Relaxed crystal structures

GdIBr (P-3m1), relaxed in r2SCAN+rVV10:
{"group": "P-3m1", "cell": {"a": 3.976, "c": 14.502}, "sites": [["Gd", "2d", "1/3", "2/3", 0.7652], ["Br", "2d", "1/3", "2/3", 0.1082], ["I", "2d", "1/3", "2/3", 0.3793]]}

GdBrCl (P-3m1), relaxed in r2SCAN+rVV10:
{"group": "P-3m1", "cell": {"a": 3.796, "c": 13.361}, "sites": [["Gd", "2c", 0, 0, 0.238], ["Cl", "2d", "1/3", "2/3", 0.1096], ["Br", "2d", "1/3", "2/3", 0.3812]]}

GdCl (P-3m1), relaxed in r2SCAN+rVV10:
{"group": "P-3m1", "cell": {"a": 3.765, "c": 18.376}, "sites": [["Gd", "2d", "1/3", "2/3", 0.8245], ["Gd", "2c", 0, 0, 0.3253], ["Cl", "2d", "1/3", "2/3", 0.081], ["Cl", "2d", "1/3", "2/3", 0.4197]]}

GdCl2 (P2/c), relaxed in r2SCAN+rVV10:
{"group": "P2/c", "cell": {"a": 6.329, "b": 4.051, "c": 6.177, "beta": 94.58}, "sites": [["Gd", "2e", 0, 0.2114, 0.25], ["Cl", "4g", 0.2659, 0.2834, 0.9109]]}

Gd2BrCl3 (P-3m1), relaxed in r2SCAN+rVV10:
{"group": "P-3m1", "cell": {"a": 3.764, "c": 26.255}, "sites": [["Gd", "2c", 0, 0, 0.1221], ["Gd", "2c", 0, 0, 0.3661], ["Cl", "2d", "1/3", "2/3", 0.0561], ["Cl", "2d", "1/3", "2/3", 0.1882], ["Cl", "2d", "1/3", "2/3", 0.6997], ["Br", "2d", "1/3", "2/3", 0.5606]]}

GdCl2 (P-3m1), relaxed in r2SCAN+rVV10:
{"group": "P-3m1", "cell": {"a": 3.731, "c": 25.861}, "sites": [["Gd", "2c", 0, 0, 0.1247], ["Gd", "2d", "1/3", "2/3", 0.3746], ["Cl", "2d", "1/3", "2/3", 0.0571], ["Cl", "2d", "1/3", "2/3", 0.1923], ["Cl", "2d", "1/3", "2/3", 0.6929], ["Cl", "2d", "1/3", "2/3", 0.5578]]}

Gd3BrCl5 (P-3m1), relaxed in r2SCAN+rVV10:
{"group": "P-3m1", "cell": {"a": 3.753, "c": 39.147}, "sites": [["Gd", "2c", 0, 0, 0.0821], ["Gd", "2c", 0, 0, 0.2462], ["Gd", "2c", 0, 0, 0.4101], ["Cl", "2d", "1/3", "2/3", 0.0376], ["Cl", "2d", "1/3", "2/3", 0.1265], ["Cl", "2d", "1/3", "2/3", 0.7982], ["Cl", "2d", "1/3", "2/3", 0.7094], ["Cl", "2d", "1/3", "2/3", 0.3658], ["Br", "2d", "1/3", "2/3", 0.4594]]}
